Relaxed structures: Ca(001) on Mo2C(110) (ζ-Fe2N structure)

The metal film is strained to fit the substrate, and the learned potential PET-MAD placed it. DFT then relaxed the substrate's upper half and the film's two nearest planes, with the rest of the film rigid.

The strained film alone (32 Ca atoms), relaxed in r2SCAN+rVV10:
32
Lattice="-7.6644 0 0 0 -15.5924 0 0 0 31.4298" pbc="T T F"
Ca -6.632 -12.423 17.507
Ca -2.796 -12.294 17.505
Ca -6.637 -8.537 17.522
Ca -2.804 -8.39 17.509
Ca -6.645 -4.581 17.513
Ca -2.817 -4.459 17.524
Ca -6.593 -0.698 17.487
Ca -2.768 -0.573 17.501
Ca -4.713 -10.387 20.249
Ca -4.724 -6.488 20.25
Ca -0.86 -2.599 20.24
Ca -4.692 -14.288 20.26
Ca -0.864 -14.292 20.257
Ca -0.888 -10.405 20.263
Ca -0.892 -6.499 20.251
Ca -4.702 -2.585 20.271
Ca -6.618 -12.341 23.087
Ca -2.786 -12.341 23.087
Ca -6.618 -8.443 23.087
Ca -2.786 -8.443 23.087
Ca -6.618 -4.545 23.087
Ca -2.786 -4.545 23.087
Ca -6.618 -0.647 23.087
Ca -2.786 -0.647 23.087
Ca -4.702 -14.29 25.861
Ca -0.87 -14.29 25.861
Ca -4.702 -10.392 25.861
Ca -0.87 -10.392 25.861
Ca -4.702 -6.494 25.861
Ca -0.87 -6.494 25.861
Ca -4.702 -2.596 25.861
Ca -0.87 -2.596 25.861

The substrate's slab alone (36 C and 72 Mo atoms), relaxed in r2SCAN+rVV10:
108
Lattice="-7.6644 0 0 0 -15.5924 0 0 0 31.4298" pbc="T T F"
Mo -7.199 -15.204 5.5
Mo -3.366 -13.383 5.5
Mo -7.199 -10.007 5.5
Mo -3.366 -8.186 5.5
Mo -7.199 -4.809 5.5
Mo -3.366 -2.988 5.5
C -6.528 -11.805 5.952
C -2.696 -11.583 5.951
C -6.528 -6.607 5.952
C -2.696 -6.386 5.951
C -6.528 -1.41 5.952
C -2.696 -1.188 5.951
Mo -0.825 -12.48 6.356
Mo -4.656 -10.909 6.356
Mo -0.825 -7.283 6.356
Mo -4.656 -5.712 6.356
Mo -0.825 -2.085 6.356
Mo -4.656 -0.514 6.356
Mo -1.97 -15.218 7.127
Mo -5.802 -13.369 7.127
Mo -1.97 -10.021 7.127
Mo -5.802 -8.171 7.127
Mo -1.97 -4.823 7.127
Mo -5.802 -2.974 7.127
C -3.885 -14.3 7.166
C -0.053 -14.287 7.166
C -3.885 -9.102 7.166
C -0.053 -9.089 7.166
C -3.885 -3.905 7.166
C -0.053 -3.892 7.166
Mo -3.101 -12.562 8.102
Mo -6.932 -10.827 8.102
Mo -3.101 -7.365 8.102
Mo -6.932 -5.63 8.102
Mo -3.101 -2.167 8.102
Mo -6.932 -0.432 8.102
Mo -4.404 -15.2 8.992
Mo -0.571 -13.386 8.992
Mo -4.404 -10.002 8.992
Mo -0.571 -8.189 8.992
Mo -4.404 -4.805 8.992
Mo -0.571 -2.992 8.992
Mo -5.556 -12.579 9.909
Mo -1.724 -10.809 9.909
Mo -5.556 -7.382 9.909
Mo -1.724 -5.612 9.909
Mo -5.556 -2.185 9.909
Mo -1.724 -0.414 9.909
C -7.485 -11.694 9.95
C -3.652 -11.694 9.95
C -7.485 -6.497 9.95
C -3.652 -6.497 9.95
C -7.485 -1.299 9.95
C -3.652 -1.299 9.95
Mo -6.739 -15.172 10.863
C -4.806 -14.298 10.861
C -0.974 -14.288 10.861
Mo -2.907 -13.414 10.862
Mo -6.739 -9.975 10.863
C -4.806 -9.1 10.861
C -0.974 -9.091 10.861
Mo -2.907 -8.217 10.862
Mo -6.739 -4.777 10.863
C -4.806 -3.903 10.861
C -0.974 -3.894 10.861
Mo -2.907 -3.019 10.862
Mo -0.233 -12.599 11.818
Mo -4.065 -10.79 11.817
Mo -0.233 -7.401 11.818
Mo -4.065 -5.593 11.817
Mo -0.233 -2.204 11.818
Mo -4.065 -0.395 11.817
Mo -1.534 -15.161 12.701
Mo -5.367 -13.425 12.701
Mo -1.534 -9.963 12.701
Mo -5.367 -8.228 12.701
Mo -1.534 -4.766 12.701
Mo -5.367 -3.03 12.701
C -4.584 -11.689 13.64
C -0.752 -11.699 13.64
C -4.584 -6.492 13.64
C -0.752 -6.502 13.64
C -4.584 -1.295 13.64
C -0.752 -1.304 13.64
Mo -2.666 -12.62 13.686
Mo -6.498 -10.77 13.687
Mo -2.666 -7.422 13.686
Mo -6.498 -5.572 13.687
Mo -2.666 -2.225 13.686
Mo -6.498 -0.375 13.687
Mo -3.814 -15.075 14.452
Mo -7.647 -13.511 14.452
Mo -3.814 -9.878 14.452
Mo -7.647 -8.313 14.452
Mo -3.814 -4.681 14.452
Mo -7.647 -3.116 14.452
C -5.775 -14.405 14.859
C -1.943 -14.181 14.859
C -5.775 -9.207 14.859
C -1.943 -8.984 14.859
C -5.775 -4.01 14.859
C -1.943 -3.787 14.859
Mo -5.102 -12.606 15.306
Mo -1.271 -10.783 15.306
Mo -5.102 -7.409 15.306
Mo -1.271 -5.586 15.306
Mo -5.102 -2.211 15.306
Mo -1.271 -0.388 15.306

The strained film alone (32 Ca atoms), relaxed in r2SCAN+rVV10:
32
Lattice="-7.6644 0 0 0 -15.5924 0 0 0 31.4298" pbc="T T F"
Ca -4.319 -12.288 17.392
Ca -0.487 -12.288 17.392
Ca -4.319 -8.39 17.392
Ca -0.487 -8.39 17.392
Ca -4.319 -4.491 17.392
Ca -0.487 -4.491 17.392
Ca -4.319 -0.593 17.392
Ca -0.487 -0.593 17.392
Ca -6.236 -14.233 20.157
Ca -2.404 -14.233 20.157
Ca -6.236 -10.335 20.157
Ca -2.404 -10.335 20.157
Ca -6.236 -6.437 20.157
Ca -2.404 -6.437 20.157
Ca -6.236 -2.539 20.157
Ca -2.404 -2.539 20.157
Ca -4.317 -12.283 23.01
Ca -0.485 -12.283 23.01
Ca -4.317 -8.385 23.01
Ca -0.485 -8.385 23.01
Ca -4.317 -4.487 23.01
Ca -0.485 -4.487 23.01
Ca -4.317 -0.589 23.01
Ca -0.485 -0.589 23.01
Ca -6.233 -14.232 25.784
Ca -2.401 -14.232 25.784
Ca -6.233 -10.334 25.784
Ca -2.401 -10.334 25.784
Ca -6.233 -6.436 25.784
Ca -2.401 -6.436 25.784
Ca -6.233 -2.538 25.784
Ca -2.401 -2.538 25.784
